Relaxed structures: NiPd on amorphous ZrO2

The learned potential PET-MAD made the oxide and the electrode by melting and quenching. DFT then relaxed the atoms toward forces of 0.1 eV/Å.

A periodic stack of oxide and electrode (Ni48O84Pd47Zr42), relaxed in r2SCAN:
221
Lattice="10.5 0 0 0 10.5 0 0 0 26.2268" pbc="T T T"
Zr 3.212 2.483 0.051
Zr 0.875 5.963 0.29
Zr 9.234 9.281 0.619
O 7.906 7.563 0.749
Zr 9.892 2.257 0.768
Zr 6.605 1.002 0.933
O 0.301 4.173 1.012
O 5.037 2.614 1.116
O 0.104 0.294 1.226
O 3.285 0.255 1.187
O 0.067 7.712 1.218
O 4.832 8.036 1.284
O 7.812 2.737 1.354
O 7.51 9.797 1.701
Zr 6.577 4.369 1.758
O 4.664 5.511 1.799
O 2.38 2.539 1.951
O 1.929 5.972 2.143
Zr 6.849 7.902 2.384
O 2.403 8.619 2.419
Zr 1.734 0.073 2.493
O 7.395 5.885 2.786
Zr 3.7 7.046 2.826
O 5.735 0.852 2.886
O 10.235 2.43 2.856
Zr 1.118 4.048 3.005
Zr 4.165 2.354 3.171
Zr 0.695 7.521 3.253
O 10.262 5.68 3.436
O 5.742 3.692 3.497
O 8.408 8.047 3.722
O 0.326 9.514 3.661
O 2.969 3.974 3.934
O 5.343 7.641 3.919
O 8.425 0.518 4.022
O 2.746 0.922 4.055
O 2.356 7.044 4.506
Zr 8.662 6.127 4.59
O 8.29 4.126 4.682
Zr 6.455 0.547 4.789
Zr 9.357 2.302 4.769
O 0.617 3.595 4.988
O 4.858 1.978 5.182
Zr 9.394 9.572 5.177
O 10.296 7.535 5.421
Zr 6.284 3.798 5.454
O 4.881 9.847 5.481
O 7.384 2.073 5.726
O 6.785 6.112 5.668
O 7.371 9.359 5.818
O 10.088 0.814 5.939
Zr 2.468 4.058 5.945
Zr 3.297 0.512 6.013
O 4.449 4.56 5.984
Zr 5.736 7.94 5.97
O 1.986 9.614 6.335
Zr 1.984 7.61 6.45
O 2.284 2.21 6.824
O 3.984 7.623 6.772
O 1.991 5.626 7.071
Pd 9.14 3.953 7.433
Ni 7.051 5.532 7.485
Pd 9.471 6.619 7.617
Ni 4.784 4.285 7.775
Pd 9.348 1.265 7.932
Ni 0.774 2.775 8.036
Pd 7.187 10.086 7.989
Ni 3.058 2.583 8.537
Pd 6.829 3.067 8.54
Pd 9.623 9.136 8.505
Pd 4.956 0.91 8.594
Pd 4.785 8.682 8.694
Ni 2.789 5.2 8.85
Pd 7.313 7.605 8.989
Pd 1.176 7.507 9.185
Ni 5.601 5.734 9.344
Pd 0.273 4.853 9.374
Ni 8.072 5.202 9.556
Ni 2.433 9.636 9.63
Pd 0.837 1.106 9.87
Ni 4.76 3.393 9.866
Pd 9.048 2.831 10.08
Ni 3.456 7.202 10.099
Ni 8.583 0.426 10.215
Ni 9.487 6.942 10.217
Ni 6.426 9.74 10.301
Ni 0.173 9.363 10.727
Pd 3.505 1.254 10.788
Pd 2.271 3.523 10.785
Pd 6.331 1.716 10.919
Ni 5.739 7.36 10.988
Ni 4.225 5.274 11.168
Ni 8.393 8.773 11.153
Pd 1.625 5.941 11.441
Pd 4.265 9.361 11.372
Pd 6.715 4.312 11.466
Ni 1.997 8.35 11.741
Pd 9.507 4.791 11.784
Ni 1.682 0.104 12.118
Pd 0.309 2.392 12.188
Ni 4.462 3.183 12.245
Pd 7.652 6.7 12.316
Ni 7.341 0.043 12.375
Pd 10.253 7.487 12.539
Ni 9.753 0.036 12.56
Ni 8.305 2.24 12.604
Ni 3.942 7.111 12.568
Pd 4.889 0.764 13.247
Ni 2.602 2.113 13.19
Ni 2.933 4.765 13.181
Ni 5.847 8.63 13.227
Ni 5.383 5.278 13.423
Ni 6.247 2.887 13.621
Ni 8.408 8.812 13.639
Pd 0.545 4.948 13.94
Ni 1.966 7.028 13.945
Pd 3.122 9.3 13.879
Pd 8.051 4.582 14.052
Ni 0.947 0.799 14.254
Ni 9.865 2.667 14.433
Ni 6.906 10.409 14.621
Ni 4.042 3.269 14.653
Ni 9.325 6.771 14.813
Pd 6.836 6.976 14.847
Ni 4.361 7.057 14.824
Pd 0.371 8.87 14.791
Ni 9.17 0.361 14.914
Ni 7.765 2.288 15.221
Pd 1.545 2.923 15.527
Pd 2.871 5.326 15.659
Pd 5.484 1.584 15.789
Pd 2.974 0.594 15.865
Pd 5.911 4.487 15.915
Pd 5.203 9.19 15.868
Ni 8.252 8.803 15.997
Ni 0.699 6.524 16.138
Ni 2.623 8.108 16.149
Pd 9.651 4.564 16.256
Ni 0.454 0.198 16.517
Ni 7.535 0.48 16.91
Pd 9.527 2.116 17.012
Ni 5.744 6.796 16.997
Pd 3.814 3.091 17.177
Pd 8.284 6.551 17.219
Ni 7.011 2.76 17.475
Pd 10.175 8.482 17.565
Pd 1.48 4.571 17.838
Ni 4.002 5.556 17.81
Pd 4.779 0.263 17.994
Pd 1.608 1.809 18.073
Pd 6.923 8.807 18.093
Pd 2.069 9.707 18.094
Ni 1.758 7.143 18.152
Pd 4.146 8.091 18.296
Pd 9.24 0.177 18.76
O 6.542 3.245 19.218
O 4.529 5.151 19.58
O 8.252 5.398 19.713
O 3.12 2.131 19.94
Zr 6.362 6.253 19.942
O 5.288 0.748 20.012
O 1.035 7.148 20.023
O 1.723 4.717 20.069
Zr 10.251 5.535 20.125
O 6.787 8.246 20.19
O 8.097 1.289 20.31
Zr 4.871 3.132 20.365
O 10.112 3.415 20.387
Zr 0.644 9.188 20.503
Zr 8.079 3.26 20.611
Zr 3.05 6.353 20.604
Zr 3.476 0.105 20.843
Zr 6.928 10.238 20.822
O 1.261 0.6 20.854
O 2.793 8.749 20.886
Zr 1.544 2.854 21.044
O 9.144 9.312 20.976
O 6.405 4.569 21.396
O 4.949 6.874 21.368
O 3.434 4.028 21.745
O 9.976 5.697 22.043
O 5.64 2.297 22.121
O 5.223 9.886 22.2
O 3.066 1.037 22.612
O 2.636 6.458 22.571
O 0.554 8.616 22.611
O 8.437 3.122 22.656
O 7.575 0.134 22.864
O 1.138 3.325 23.029
Zr 5.325 7.911 23.035
Zr 9.061 9.175 23.006
O 7.388 7.88 23.147
Zr 6.094 4.017 23.394
O 10.072 0.459 23.623
Zr 2.805 4.56 23.623
Zr 5.011 1.043 23.733
Zr 9.736 4.673 23.783
O 7.686 5.223 23.827
O 4.75 5.532 23.908
Zr 1.867 7.79 23.926
O 3.677 8.747 23.912
Zr 1.536 0.771 24.1
Zr 8.432 1.643 24.066
O 4.152 3.006 24.247
O 1.154 5.763 24.413
O 6.541 2.264 24.587
O 3.452 0.779 25.041
O 9.137 8.558 24.98
O 9.463 3.07 25.088
Zr 7.695 6.86 25.093
O 5.662 7.589 25.083
O 1.596 9.53 25.098
O 9.503 5.883 25.461
O 1.28 2.002 25.653
O 5.618 10.444 25.673
O 2.971 4.568 25.865
O 2.755 7.279 25.879
O 8.496 0.744 26.034
Zr 4.553 6.091 26.056
Zr 3.783 9.336 26.064
O 6.463 5.271 26.157

A periodic stack of oxide and electrode (Ni48O84Pd47Zr42), relaxed in r2SCAN:
221
Lattice="10.5 0 0 0 10.5 0 0 0 26.15" pbc="T T T"
Zr 2.57 3.293 0.069
O 6.229 9.634 0.272
Zr 7.481 0.84 0.432
O 3.363 1.271 0.403
Zr 7.158 5.588 0.512
Zr 9.676 3.101 0.691
O 0.951 4.401 0.983
O 3.149 6.216 1.179
O 0.337 7 1.409
Zr 2.172 8.259 1.442
Zr 9.282 8.562 1.389
O 8.93 4.914 1.598
O 7.987 2.536 1.703
O 0.345 1.935 1.759
O 5.91 1.079 2.026
O 3.493 3.282 2.026
O 0.576 9.472 1.987
O 6.131 4.845 2.134
O 3.695 9.648 2.17
O 8.575 10.451 2.22
Zr 3.933 1.297 2.441
O 8.024 7.496 2.472
Zr 4.042 5.124 2.732
Zr 0.334 5.427 2.798
Zr 0.026 0.613 3.151
Zr 7.721 4.014 3.25
O 2.497 7.648 3.321
O 2.058 0.923 3.45
O 4.983 6.766 3.645
O 6.214 9.377 3.599
Zr 7.195 0.681 3.773
O 2.081 5.017 3.756
Zr 4.336 8.709 3.897
O 9.614 4.402 4.036
O 9.04 1.758 4.184
O 6.545 2.726 4.15
O 10.433 6.865 4.239
Zr 7.464 7.9 4.348
O 4.378 0.998 4.47
O 4.387 4.206 4.637
O 7.342 5.67 4.686
O 8.574 9.588 4.684
Zr 1.716 7.279 5.247
O 2.906 9.179 5.277
O 0.387 0.201 5.37
Zr 2.42 0.796 5.431
O 1.159 2.659 5.456
Zr 2.494 4.192 5.729
Zr 5.358 5.9 5.652
O 5.792 7.912 5.723
O 6.703 0.864 5.815
Zr 9.338 5.626 5.826
Zr 5.441 2.431 5.864
O 3.342 6.217 5.929
Zr 9.783 2.166 6.029
O 8.558 7.489 6.132
O 0.862 5.421 6.19
O 3.441 2.401 6.43
O 8.713 3.787 6.445
Zr 9.55 9.315 6.497
O 0.71 8.252 6.639
O 5.702 4.302 6.846
O 8.993 0.716 7.21
Pd 3.761 9.504 7.209
Ni 6.167 8.503 7.524
Ni 7.025 0.368 7.639
Ni 3.513 1.416 8.107
Pd 1.479 4.808 8.268
Pd 7.5 4.173 8.357
Ni 4.906 5.319 8.383
Pd 1.941 7.488 8.459
Pd 9.675 6.688 8.568
Pd 5.745 2.182 8.937
Pd 9.932 3.323 9.046
Pd 8.14 8.994 9.014
Ni 9.182 0.888 9.147
Ni 5.184 10.217 9.073
Pd 1.21 1.303 9.158
Ni 3.549 3.566 9.187
Pd 6.962 6.628 9.268
Pd 4.517 7.775 9.252
Ni 2.79 9.869 9.39
Pd 0.264 9.155 9.638
Ni 3.105 5.802 9.921
Ni 8.802 5.131 10.332
Ni 7.832 2.791 10.534
Ni 1.484 3.58 10.507
Pd 5.827 4.332 10.525
Pd 6.957 0.46 10.589
Pd 3.563 1.61 10.666
Pd 0.706 6.101 10.703
Ni 2.509 7.947 10.932
Ni 8.943 7.463 11.011
Pd 10.12 1.867 11.344
Pd 6.639 8.395 11.284
Ni 9.129 9.988 11.27
Ni 4.771 6.638 11.504
Pd 4.335 9.614 11.473
Pd 1.731 10.375 11.6
Pd 3.542 4.233 11.816
Ni 7.125 5.889 11.933
Ni 5.446 1.634 12.23
Pd 0.408 8.194 12.388
Pd 8.692 4.015 12.569
Pd 1.918 2.221 12.813
Pd 0.781 4.589 12.864
Pd 7.902 1.409 12.984
Ni 6.314 3.64 12.995
Pd 2.645 6.551 12.972
Ni 8.432 8.904 13.209
Pd 10.32 0.12 13.449
Pd 9.17 6.511 13.408
Ni 3.662 0.519 13.517
Pd 6.11 9.977 13.55
Ni 4.985 5.56 13.575
Ni 6.587 7.477 13.565
Ni 4.345 8.174 13.592
Ni 10.166 2.534 13.913
Ni 2.159 9.174 13.933
Pd 4.16 2.978 14.027
Ni 7.188 5.325 14.488
Ni 7.847 3.042 14.88
Ni 1.541 0.799 15.025
Pd 1.017 6.177 14.995
Ni 9.589 4.596 15.083
Pd 10.384 8.504 15.144
Ni 3.332 5.199 15.241
Pd 8.385 10.316 15.286
Pd 1.547 3.458 15.356
Ni 4.152 9.735 15.378
Ni 5.37 6.951 15.515
Ni 7.954 7.426 15.503
Ni 3.025 7.612 15.546
Pd 6.099 1.34 15.557
Ni 9.731 1.828 16.025
Pd 5.485 4.107 16.002
Ni 6.296 9.124 16.058
Pd 3.569 1.65 16.197
Ni 9.812 6.463 16.793
Pd 7.813 5.074 16.899
Ni 2.397 10.097 16.926
Ni 0.005 10.288 16.908
Ni 7.794 2.612 17.208
Ni 1.292 1.798 17.288
Ni 1.567 5.483 17.296
Ni 4.049 6.076 17.305
Ni 8.831 8.63 17.344
Pd 10.165 3.863 17.41
Pd 1.207 8.013 17.459
Ni 4.127 8.355 17.48
Ni 4.954 0.069 17.606
Pd 7.432 0.24 17.748
Pd 3.307 3.734 17.74
Pd 6.485 7.225 17.701
Ni 5.574 2.298 18.062
Pd 9.7 1.416 18.604
Pd 5.679 4.835 18.688
Pd 3.076 1.275 18.894
O 8.274 8.382 19.148
O 4.675 9.335 19.099
O 1.273 5.179 19.231
Zr 2.941 6.271 19.655
O 6.147 2.929 19.84
O 1.775 8.122 19.796
Zr 10.144 8.208 19.91
Zr 6.525 9.083 19.993
O 9.33 3.09 20.116
O 10.063 10.216 20.21
O 9.45 6.24 20.593
Zr 3.179 9.462 20.666
Zr 4.353 2.879 20.812
Zr 0.114 4.524 20.752
O 3.549 4.722 20.924
O 3.966 7.46 20.956
O 7.349 0.149 21.056
O 3.164 1.161 21.077
O 6.783 7.464 21.223
Zr 7.652 3.039 21.288
O 5.075 9.552 21.665
O 1.4 6.142 21.841
O 9.897 8.441 22.014
Zr 9.244 10.426 22.027
O 5.833 2.21 22.275
O 1.164 3.443 22.267
O 6.783 4.586 22.298
O 9.21 4.272 22.383
Zr 8.366 6.197 22.375
O 2.045 9.537 22.363
Zr 5.229 7.49 22.603
O 8.392 1.816 22.735
O 3.656 3.097 22.947
Zr 2.683 4.957 22.877
Zr 6.131 0.293 22.989
O 0.268 0.914 22.957
Zr 2.3 1.331 23.014
Zr 1.139 7.826 23.173
O 3.121 7.215 23.531
O 7.8 9.716 23.469
O 4.714 5.522 23.558
Zr 10.001 2.757 23.694
O 9.948 6.528 23.697
O 7.036 6.959 23.659
O 3.872 0.497 23.869
Zr 5.634 3.668 23.965
O 5.406 8.949 24.092
O 1.497 2.367 24.738
O 6.133 1.276 24.931
O 2.035 5.215 24.859
Zr 7.253 8.443 25.049
O 9.862 4.234 25.078
O 1.036 7.857 25.211
O 7.029 4.224 25.275
O 9.02 1.808 25.447
Zr 3.843 6.476 25.391
O 4.27 4.084 25.569
Zr 0.117 6.056 25.61
Zr 4.433 10.247 25.677
O 5.771 6.854 25.997
O 8.59 7.033 26.046
O 3.44 8.495 25.981
O 8.688 9.642 25.963

A periodic stack of oxide and electrode (Ni48O84Pd47Zr42), relaxed in r2SCAN:
221
Lattice="10.5 0 0 0 10.5 0 0 0 25.7583" pbc="T T T"
O 2.671 2.309 0.051
Zr 7.285 2.181 0.197
Zr 3.644 4.228 0.155
O 5.609 5.323 0.153
O 9.086 3.531 0.311
O 1.438 8.378 0.422
O 0.555 0.963 0.775
O 9.435 9.042 0.829
O 8.338 0.68 0.993
O 2.744 5.835 1.001
O 5.792 0.547 1.157
O 3.068 0.006 1.255
Zr 5.734 6.978 1.319
O 7.96 5.801 1.538
O 0.969 3.512 1.69
O 0.063 6.058 1.726
O 4.306 8.318 1.682
O 7.084 3.172 1.938
O 6.961 8.603 1.901
Zr 2.226 1.82 2.12
Zr 9.13 7.462 2.114
O 3.683 3.565 2.193
Zr 2.213 8.835 2.204
Zr 9.775 0.238 2.397
Zr 9.153 4.059 2.459
Zr 1.915 5.099 2.835
Zr 5.256 9.853 2.906
Zr 5.451 2.542 2.969
O 1.393 0.173 3.111
O 5.596 6.24 3.123
O 0.067 8.705 3.078
O 9.712 2.173 3.227
O 3.946 1.12 3.272
O 2.193 7.097 3.272
O 6.38 0.897 3.827
O 0.122 4.648 4.02
O 3.569 9.211 4.019
O 8.047 4.429 4.133
O 8.581 7.152 4.087
O 8.844 10.257 4.123
O 2.014 2.512 4.193
O 6.23 8.946 4.515
O 5.388 3.532 4.588
O 2.886 5.188 4.695
Zr 6.492 6.96 4.676
Zr 2.604 0.408 4.97
Zr 0.162 2.629 5.195
Zr 2.927 7.295 5.172
Zr 10.322 9.137 5.204
Zr 9.464 5.71 5.425
Zr 7.314 10.425 5.476
O 0.521 0.679 5.58
O 0.425 7.142 5.572
O 4.808 7.056 5.83
O 1.91 9.072 5.831
Zr 3.468 3.535 5.858
Zr 6.982 3.707 5.951
O 3.693 1.509 6.148
O 7.421 5.83 6.128
O 7.543 1.776 6.21
O 9.25 3.827 6.296
O 8.682 9.101 6.344
O 1.473 3.459 6.508
O 5.151 3.971 6.911
Ni 1.371 7.749 7.264
Ni 5.3 7.494 7.659
Pd 1.215 5.31 7.814
Ni 7.38 6.018 7.999
Ni 7.646 1.32 8.117
Ni 9.22 4.408 8.161
Ni 3.322 6.516 8.25
Ni 8.553 9.41 8.215
Pd 6.056 9.816 8.241
Pd 0.656 2.751 8.488
Pd 3.353 9.13 8.525
Pd 4.569 1.431 8.565
Pd 3.729 3.99 8.619
Pd 6.583 3.558 8.824
Pd 9.599 7.021 8.802
Pd 0.502 9.344 8.979
Ni 9.62 0.844 9.27
Ni 5.44 5.661 9.344
Pd 2.113 0.853 9.539
Ni 1.546 7.182 9.627
Pd 6.862 7.725 9.701
Ni 8.674 2.847 9.904
Ni 6.591 1.396 10.284
Pd 0.264 4.868 10.275
Pd 8.103 5.401 10.39
Pd 4.172 7.407 10.408
Ni 2.795 5.325 10.466
Ni 2.462 3.058 10.573
Pd 8.146 9.792 10.647
Ni 0.271 2.249 10.86
Pd 5.279 9.768 10.934
Ni 4.159 1.439 10.986
Ni 4.795 3.9 10.995
Ni 10.242 8.15 11.103
Pd 2.534 9.332 11.16
Ni 0.147 10.473 11.295
Ni 7.061 3.45 11.554
Ni 5.942 6.069 11.678
Ni 8.436 1.418 11.869
Ni 8.012 7.567 11.994
Ni 9.388 3.72 12.109
Pd 1.813 6.901 12.134
Ni 2.098 1.154 12.201
Ni 9.958 6.121 12.316
Pd 1.333 4.098 12.632
Ni 3.661 5.35 12.698
Ni 3.549 2.905 12.831
Pd 5.869 1.627 12.856
Ni 7.887 5.271 13.005
Pd 4.223 7.82 13.049
Pd 6.54 9.519 13.188
Pd 9.163 9.724 13.202
Pd 0.009 1.644 13.325
Pd 1.199 9.218 13.417
Pd 5.674 4.274 13.483
Pd 3.844 10.415 13.548
Ni 6.485 7.063 13.822
Pd 8.1 2.715 14.076
Ni 9.931 4.717 14.326
Ni 0.905 6.702 14.432
Pd 8.917 7.213 14.358
Pd 2.425 4.859 14.92
Ni 1.785 0.434 15.071
Ni 5.878 0.623 15.202
Pd 3.709 2.243 15.161
Pd 4.685 6.09 15.216
Ni 2.735 8.246 15.166
Ni 5.248 8.703 15.205
Ni 7.485 5.271 15.382
Ni 9.968 0.622 15.525
Pd 0.976 2.773 15.473
Pd 7.944 9.405 15.511
Pd 6.082 3.207 15.798
Pd 0.152 8.619 15.946
Pd 9.131 3.705 16.43
Ni 9.948 6.125 16.356
Ni 6.802 7.304 16.364
Pd 3.721 10.288 16.495
Pd 7.797 1.327 16.644
Ni 1.795 6.653 16.743
Pd 3.541 4.198 17.195
Pd 4.129 7.701 17.277
Ni 2.422 1.929 17.368
Ni 0.991 4.375 17.421
Ni 1.352 10.267 17.436
Pd 5.93 5.261 17.468
Pd 6.27 9.617 17.587
Ni 9.42 10.175 17.57
Pd 5.173 1.696 17.699
Pd 10.449 1.991 17.924
Pd 8.552 7.905 17.919
Ni 7.28 3.249 18.124
Ni 8.354 5.421 18.05
O 1.272 6.035 18.593
Ni 6.183 7.321 18.892
O 1.962 9.873 19.236
Pd 8.238 1.091 19.324
O 3.991 4.37 19.349
Zr 4.033 9.823 19.448
O 4.192 7.69 19.543
O 4.266 1.315 19.645
Zr 3.025 6.072 19.719
O 9.266 5.029 19.785
O 6.97 3.711 19.893
O 9.675 8.642 19.864
Zr 10.412 6.768 19.981
Zr 0.229 10.425 20.086
Zr 10.471 3.309 20.249
Zr 5.074 3.016 20.32
Zr 7.615 8.671 20.626
O 6.528 6.652 20.734
O 5.857 9.691 20.687
O 1.026 1.734 20.878
O 1.613 7.432 20.91
O 1.229 4.719 21.008
Zr 7.799 4.903 21.317
O 8.62 0.022 21.353
O 3.698 5.758 21.63
O 9.05 6.879 21.645
O 3.443 9.957 21.598
O 9.018 3.2 21.802
O 3.628 2.88 21.908
O 6.368 1.74 21.968
O 5.877 4.349 21.985
O 0.901 9.978 21.979
Zr 2.286 1.099 22.444
Zr 5.415 6.456 22.44
Zr 2.126 8.371 22.623
O 6.919 8.428 22.626
Zr 8.318 1.405 22.748
Zr 5.274 9.833 22.676
Zr 2.367 4.539 22.802
O 4.237 8.043 22.937
O 7.322 5.878 23.304
O 1.453 2.703 23.384
Zr 5.376 2.858 23.406
O 4.255 1.037 23.491
O 2.111 6.5 23.604
Zr 8.709 7.574 23.575
O 4.12 4.483 23.934
O 0.303 8.122 23.883
O 9.89 1.363 24.201
O 8.741 9.54 24.185
O 2.101 10.275 24.161
O 6.995 0.852 24.324
O 7.275 3.427 24.251
O 9.557 6.055 24.786
O 5.344 9.49 24.849
O 1.576 4.531 24.937
Zr 0.161 9.934 24.965
Zr 0.556 2.738 25.325
Zr 7.72 5.215 25.293
O 7.328 7.485 25.33
Zr 1.027 6.52 25.362
Zr 4.201 0.576 25.518
O 5.162 2.556 25.533
Zr 7.285 9.586 25.726

A periodic stack of oxide and electrode (Ni48O84Pd47Zr42), relaxed in r2SCAN:
221
Lattice="10.5 0 0 0 10.5 0 0 0 25.8036" pbc="T T T"
Zr 3.31 9.147 0.032
O 5.771 3.485 0.074
Zr 6.917 8.313 0.057
O 8.352 2.746 0.228
Zr 7.372 4.949 0.153
Zr 6.565 1.514 0.319
O 7.766 10.166 0.262
Zr 3.889 5.54 0.444
O 1.879 5.701 0.625
O 10.094 0.94 1.046
O 7.997 6.909 1.157
O 0.281 3.421 1.269
O 3.574 7.53 1.264
O 10.227 8.693 1.344
O 2.284 10.27 1.281
O 5.005 1.053 1.598
O 3.186 3.791 1.674
O 5.848 8.687 1.882
O 5.25 5.695 2.049
O 10.434 6.157 1.992
O 7.825 4.324 2.083
O 7.397 1.474 2.293
Zr 9.082 2.618 2.297
Zr 1.38 4.732 2.447
Zr 0.688 10.328 2.459
Zr 3.73 2.099 2.727
Zr 9.222 7.463 2.965
Zr 6.465 10.293 3.046
Zr 4.518 7.503 3.069
O 8.262 9.31 3.289
O 2.01 1.194 3.448
Zr 6.479 4.836 3.465
O 9.913 1.167 3.636
O 2.643 6.158 3.599
O 10.228 3.784 3.74
O 5.034 3.347 3.81
O 7.753 6.4 4.024
O 0.221 8.892 3.966
O 4.839 0.792 4.147
O 3.146 8.667 4.127
O 2.304 3.609 4.265
O 5.742 8.757 4.383
O 5.187 6.128 4.679
O 10.356 6.4 4.7
O 7.554 3.59 4.75
O 7.341 0.657 4.937
Zr 0.793 2.26 4.862
Zr 1.603 7.511 4.948
Zr 9.065 10.138 5.105
Zr 3.589 4.843 5.245
Zr 5.993 2.169 5.423
Zr 9.165 4.834 5.432
Zr 4.28 9.797 5.621
Zr 6.716 7.37 5.819
O 0.244 0.52 5.899
O 8.357 8.482 5.974
O 2.549 6.217 6.249
O 10.105 3.269 6.313
O 4.88 3.72 6.306
O 7.66 5.725 6.489
O 5.018 0.862 6.692
O 5.12 8.29 6.722
Pd 1.777 9.66 6.739
Pd 2.876 1.708 7.146
Ni 0.312 1.518 7.566
Pd 8.382 0.71 7.899
Ni 3.6 8.299 7.869
Pd 6.901 3.252 8.016
Ni 4.162 3.757 8.049
Pd 0.127 6.137 8.146
Ni 9.44 3.604 8.218
Ni 2.803 6.035 8.18
Pd 8.861 8.304 8.198
Ni 8.16 5.645 8.299
Pd 1.511 3.832 8.365
Pd 5.996 8.463 8.761
Pd 5.71 0.688 8.901
Pd 5.587 5.669 8.92
Pd 1.518 8.287 9.009
Ni 1.993 0.42 9.091
Ni 10.255 10.136 9.207
Ni 2.956 2.394 9.728
Ni 0.114 2.079 9.768
Ni 3.859 9.616 9.803
Ni 7.797 9.802 9.989
Pd 7.984 2.018 10.146
Ni 3.506 4.731 10.104
Pd 5.391 2.971 10.248
Ni 7.58 4.493 10.283
Ni 9.756 5.38 10.307
Ni 1.543 6.174 10.383
Pd 7.528 7.041 10.353
Pd 3.908 7.205 10.489
Pd 10.082 7.88 10.818
Ni 1.436 3.951 10.949
Ni 3.962 0.903 11.244
Ni 5.887 8.747 11.21
Pd 1.561 9.792 11.292
Ni 6.285 0.58 11.394
Pd 9.658 0.384 11.46
Ni 1.534 1.712 11.514
Ni 5.474 5.278 11.45
Pd 9.633 3.319 11.77
Ni 3.6 3.131 11.984
Ni 1.794 7.529 12.293
Ni 3.079 5.533 12.361
Pd 8.164 8.873 12.368
Pd 6.945 3.398 12.468
Pd 8.346 5.884 12.546
Pd 3.825 9.199 12.482
Pd 0.495 5.46 12.882
Pd 5.695 6.973 13.246
Ni 1.712 3.378 13.289
Pd 7.889 1.117 13.372
Pd 5.15 1.586 13.522
Ni 10.062 7.715 13.489
Pd 2.621 1.085 13.591
Pd 0.045 1.515 13.671
Pd 4.801 4.267 13.822
Pd 6.104 9.628 13.758
Ni 8.911 3.592 14.088
Ni 3.343 7.389 14.142
Pd 1.462 9.266 14.076
Ni 7.015 5.104 14.535
Ni 7.791 7.682 14.575
Ni 2.628 5.097 14.67
Pd 9.354 9.785 14.759
Ni 9.337 5.835 14.956
Ni 6.822 2.641 15.098
Pd 3.869 10.039 15.294
Pd 1.208 6.855 15.399
Pd 0.521 3.767 15.479
Ni 4.735 6.106 15.545
Ni 8.969 1.704 15.644
Pd 3.206 2.807 15.633
Ni 5.694 8.219 15.691
Ni 7.123 -0.001 15.942
Ni 0.948 1.242 15.993
Ni 5.196 1.478 16.391
Ni 7.119 6.368 16.422
Ni 3.292 7.88 16.522
Pd 8.433 4.138 16.589
Pd 9.53 7.717 16.57
Pd 5.749 4.162 16.728
Pd 1.199 9.335 16.692
Pd 3.092 5.31 17.268
Ni 7.348 1.955 17.433
Pd 2.91 0.874 17.518
Pd 9.237 10.447 17.46
Ni 9.948 2.407 17.614
Pd 0.321 5.307 17.554
Pd 4.991 9.701 17.648
Ni 1.721 3.1 17.736
Ni 5.147 6.981 17.742
Pd 7.328 8.498 17.722
Ni 4.056 3.062 18.079
Ni 8.525 6.188 18.262
O 0.046 9.409 19.18
O 7.087 1.804 19.346
O 0.49 2.388 19.277
O 7.297 5.336 19.481
O 2.621 0.485 19.613
O 4.857 7.36 19.63
O 10.063 6.055 19.676
O 5.41 10.004 19.745
O 2.325 7.397 19.808
Zr 7.377 10.316 19.768
O 4.565 3.694 19.855
Zr 6.65 3.54 20.111
Zr 0.546 0.547 20.237
Zr 10.499 4.157 20.234
Zr 3.61 5.76 20.187
Zr 0.388 7.824 20.265
Zr 6.767 6.977 20.366
Zr 3.636 9.214 20.353
Zr 3.218 2.254 20.623
O 8.153 8.499 20.621
O 2.096 4.293 20.681
O 9.126 0.692 20.897
O 8.611 3.628 21.121
O 1.709 9.321 21.394
O 5.357 5.727 21.498
O 1.431 1.755 21.706
O 3.974 0.696 21.818
O 6.298 2.717 21.931
O 6.896 10.337 21.953
O 4.492 8.536 22.128
O 0.149 4.807 22.172
O 2.96 6.406 22.157
O 7.819 6.534 22.209
O 10.349 7.936 22.25
Zr 8.101 1.58 22.48
O 3.511 3.17 22.503
Zr 8.382 8.649 22.715
Zr 2.039 4.715 22.97
Zr 8.754 4.9 22.974
Zr 1.896 8.079 23.178
Zr 5.026 6.761 23.34
Zr 5.21 10.26 23.281
Zr 2.403 1.394 23.516
O 9.257 2.834 23.544
O 9 10.415 23.541
Zr 5.273 3.221 23.714
O 6.502 8.376 23.687
O 6.965 4.5 23.872
O 2.942 9.887 23.874
O 6.651 1.401 24.049
O 1.142 6.267 24.033
O 4.053 4.934 24.218
O 1.584 3.241 24.339
O 4.225 1.583 24.422
O 3.531 7.468 24.495
O 0.704 0.841 24.571
O 8.931 8.065 24.755
O 9.264 5.254 25.006
O 1.063 8.582 25.027
Zr 10.372 2.58 25.255
O 5.888 6.435 25.348
O 5.185 9.717 25.322
Zr 9.836 9.902 25.384
Zr 0.1 6.781 25.771
